Relaxed crystal structures

PbFeO4 (P2/c), relaxed in r2SCAN+U:
{"group": "P2/c", "cell": {"a": 4.769, "b": 5.555, "c": 5.269, "beta": 97.09}, "sites": [["Pb", "2e", 0, 0.1987, 0.25], ["Fe", "2f", 0.5, 0.6534, 0.25], ["O", "4g", 0.2487, 0.1155, 0.6067], ["O", "4g", 0.2832, 0.4147, 0.0592]]}

LiFe2SbO6 (Fdd2), relaxed in r2SCAN+U:
{"group": "Fdd2", "cell": {"a": 5.96, "b": 7.87, "c": 18.631}, "sites": [["Li", "8a", 0, 0, 0.205], ["Sb", "8a", 0, 0, 0.0492], ["Fe", "8a", 0, 0, 0.6984], ["Fe", "8a", 0, 0, 0.5433], ["O", "16b", 0.2537, -0.0051, 0.1196], ["O", "16b", 0.4937, 0.2536, 0.0273], ["O", "16b", 0.5054, 0.7555, 0.224]]}

LiFe2SbO6 (Fdd2), relaxed in r2SCAN+U:
{"group": "Fdd2", "cell": {"a": 6, "b": 8.068, "c": 17.877}, "sites": [["Li", "8a", 0, 0, 0.875], ["Sb", "8a", 0, 0, 0.0467], ["Fe", "8a", 0, 0, 0.697], ["Fe", "8a", 0, 0, 0.5309], ["O", "16b", 0.2652, 0.0037, 0.114], ["O", "16b", 0.4779, 0.2553, 0.0341], ["O", "16b", 0.5159, 0.7591, 0.2148]]}

LiFe2SbO6 (Pnn2), relaxed in r2SCAN+U:
{"group": "Pnn2", "cell": {"a": 4.903, "b": 5.116, "c": 8.469}, "sites": [["Li", "2b", 0, 0.5, 0.29], ["Sb", "2a", 0, 0, 0.0551], ["Fe", "2b", 0, 0.5, 0.863], ["Fe", "2a", 0, 0, 0.6666], ["O", "4c", 0.2239, 0.3261, 0.0419], ["O", "4c", 0.3074, 0.3343, 0.3702], ["O", "4c", 0.2496, 0.3236, 0.7033]]}

Fe2WO6 (Fdd2), relaxed in r2SCAN+U:
{"group": "Fdd2", "cell": {"a": 5.916, "b": 7.689, "c": 18.276}, "sites": [["W", "8a", 0, 0, 0.051], ["Fe", "8a", 0, 0, 0.6893], ["Fe", "8a", 0, 0, 0.5268], ["O", "16b", 0.2534, -0.0103, 0.1111], ["O", "16b", 0.4887, 0.2618, 0.0286], ["O", "16b", 0.5143, 0.7599, 0.2169]]}

LiBiFe2O6 (Fdd2), relaxed in r2SCAN+U:
{"group": "Fdd2", "cell": {"a": 6.606, "b": 8.235, "c": 17.333}, "sites": [["Li", "8a", 0, 0, 0.875], ["Bi", "8a", 0, 0, 0.0529], ["Fe", "8a", 0, 0, 0.6916], ["Fe", "8a", 0, 0, 0.5195], ["O", "16b", 0.3139, 0.0033, 0.1122], ["O", "16b", 0.4582, 0.2386, 0.0153], ["O", "16b", 0.5126, 0.7708, 0.2029]]}

LiBiFe2O6 (Fdd2), relaxed in r2SCAN+U:
{"group": "Fdd2", "cell": {"a": 6.205, "b": 8.241, "c": 18.009}, "sites": [["Li", "8a", 0, 0, 0.875], ["Bi", "8a", 0, 0, 0.0481], ["Fe", "8a", 0, 0, 0.6968], ["Fe", "8a", 0, 0, 0.5277], ["O", "16b", 0.283, 0.0067, 0.1139], ["O", "16b", 0.4729, 0.2463, 0.0302], ["O", "16b", 0.5099, 0.7608, 0.2112]]}

LiFe2NbO6 (Fdd2), relaxed in r2SCAN+U:
{"group": "Fdd2", "cell": {"a": 5.981, "b": 7.771, "c": 18.714}, "sites": [["Li", "8a", 0, 0, 0.205], ["Nb", "8a", 0, 0, 0.0508], ["Fe", "8a", 0, 0, 0.6939], ["Fe", "8a", 0, 0, 0.5367], ["O", "16b", 0.2538, -0.0045, 0.1165], ["O", "16b", 0.4952, 0.2563, 0.0244], ["O", "16b", 0.5045, 0.7568, 0.2208]]}

LiFe2NbO6 (Fdd2), relaxed in r2SCAN+U:
{"group": "Fdd2", "cell": {"a": 5.929, "b": 8.172, "c": 17.932}, "sites": [["Li", "8a", 0, 0, 0.375], ["Nb", "8a", 0, 0, 0.0467], ["Fe", "8a", 0, 0, 0.699], ["Fe", "8a", 0, 0, 0.5339], ["O", "16b", 0.2611, -0.0173, 0.114], ["O", "16b", 0.4924, 0.2619, 0.0326], ["O", "16b", 0.499, 0.766, 0.2144]]}

LiFe2WO6 (Fdd2), relaxed in r2SCAN+U:
{"group": "Fdd2", "cell": {"a": 6.021, "b": 7.638, "c": 18.751}, "sites": [["Li", "8a", 0, 0, 0.205], ["W", "8a", 0, 0, 0.0509], ["Fe", "8a", 0, 0, 0.6887], ["Fe", "8a", 0, 0, 0.5416], ["O", "16b", 0.2319, -0.0028, 0.1173], ["O", "16b", 0.5029, 0.2575, 0.0326], ["O", "16b", 0.5102, 0.756, 0.2243]]}

LiFe2WO6 (Fdd2), relaxed in r2SCAN+U:
{"group": "Fdd2", "cell": {"a": 5.981, "b": 7.795, "c": 18.53}, "sites": [["Li", "8a", 0, 0, 0.875], ["W", "8a", 0, 0, 0.0453], ["Fe", "8a", 0, 0, 0.6856], ["Fe", "8a", 0, 0, 0.5221], ["O", "16b", 0.2484, 0.0007, 0.1056], ["O", "16b", 0.4893, 0.2591, 0.0352], ["O", "16b", 0.5211, 0.7567, 0.2121]]}

LiFe2NbO6 (Fdd2), relaxed in r2SCAN:
{"group": "Fdd2", "cell": {"a": 5.979, "b": 7.738, "c": 18.702}, "sites": [["Li", "8a", 0, 0, 0.205], ["Nb", "8a", 0, 0, 0.0513], ["Fe", "8a", 0, 0, 0.6923], ["Fe", "8a", 0, 0, 0.5351], ["O", "16b", 0.2539, -0.0041, 0.1163], ["O", "16b", 0.4964, 0.2564, 0.0242], ["O", "16b", 0.5033, 0.7582, 0.2202]]}

LiFe2TaO6 (Fdd2), relaxed in r2SCAN+U:
{"group": "Fdd2", "cell": {"a": 5.972, "b": 7.799, "c": 18.651}, "sites": [["Li", "8a", 0, 0, 0.205], ["Ta", "8a", 0, 0, 0.0501], ["Fe", "8a", 0, 0, 0.6948], ["Fe", "8a", 0, 0, 0.5379], ["O", "16b", 0.2528, -0.0046, 0.1173], ["O", "16b", 0.4948, 0.2552, 0.0253], ["O", "16b", 0.5067, 0.7557, 0.2214]]}
